Relaxed structures from a DFT study of the gas-phase ligand exchange Cu(iPr-amd) + Zn(C2H5)2 → Cu(C2H5) + Zn(iPr-amd)(C2H5); iPr-amd: N,N'-diisopropylacetamidinate

They can include metastable forms and fragments. Learned potentials proposed many of the starting structures.

A free molecule (10 C, 22 H, 2 N and 1 Zn atoms, singlet), relaxed in ωB97X-D3(BJ):
35
pbc="F F F"
Zn 1.259 -0.16 0.296
C 3.16 -0.631 0.412
H 3.745 0.298 0.535
H 3.331 -1.205 1.34
C 3.684 -1.421 -0.798
H 3.561 -0.858 -1.738
H 3.145 -2.374 -0.929
H 4.757 -1.669 -0.709
C -2.593 0.678 -0.123
H -2.779 1.737 0.106
H -3.172 0.077 0.596
H -2.967 0.465 -1.132
C -1.125 0.357 0.012
N -0.414 0.66 1.095
C -0.911 1.431 2.22
H -1.995 1.253 2.348
C -0.208 0.951 3.49
H -0.553 1.509 4.375
H 0.882 1.096 3.395
H -0.394 -0.121 3.656
C -0.691 2.932 2.002
H -1.066 3.522 2.855
H -1.201 3.281 1.091
H 0.385 3.141 1.884
N -0.398 -0.261 -0.908
C -0.905 -0.828 -2.144
H -1.645 -0.142 -2.6
C -1.585 -2.18 -1.903
H -0.866 -2.886 -1.455
H -1.959 -2.615 -2.844
H -2.434 -2.079 -1.209
C 0.262 -0.963 -3.122
H -0.071 -1.377 -4.086
H 1.031 -1.633 -2.704
H 0.731 0.016 -3.304

The products' complex (12 C, 1 Cu, 27 H, 2 N and 1 Zn atoms, singlet), relaxed in ωB97X-D3(BJ):
43
pbc="F F F"
Cu 0.183 0.394 1.694
C -2.936 0.51 -1.093
H -2.785 0.751 -2.153
H -3.483 -0.444 -1.042
H -3.573 1.283 -0.652
C -1.61 0.378 -0.368
N -0.633 -0.35 -0.918
C -0.84 -1.073 -2.179
H -1.911 -1.29 -2.319
C -0.352 -0.25 -3.374
H -0.881 0.714 -3.436
H -0.506 -0.791 -4.322
H 0.724 -0.035 -3.271
C -0.125 -2.424 -2.107
H -0.48 -3.005 -1.242
H -0.305 -3.013 -3.02
H 0.966 -2.291 -2.012
N -1.409 0.958 0.804
C -2.408 1.78 1.483
H -2.946 2.415 0.756
C -3.424 0.914 2.232
H -4.16 1.533 2.77
H -2.901 0.279 2.967
H -3.97 0.249 1.545
C -1.679 2.72 2.442
H -2.385 3.384 2.964
H -1.135 2.14 3.21
H -0.946 3.338 1.901
Zn 1.273 -0.327 -0.29
C 1.86 -0.501 2.129
H 2.152 -1.457 1.65
H 1.477 -0.842 3.117
C 3.109 0.367 2.338
H 3.54 0.697 1.38
H 2.874 1.28 2.91
H 3.907 -0.164 2.888
C 3.013 -0.439 -1.23
H 3.557 0.512 -1.084
H 2.836 -0.507 -2.319
C 3.899 -1.61 -0.78
H 4.143 -1.547 0.293
H 4.86 -1.65 -1.325
H 3.404 -2.584 -0.936
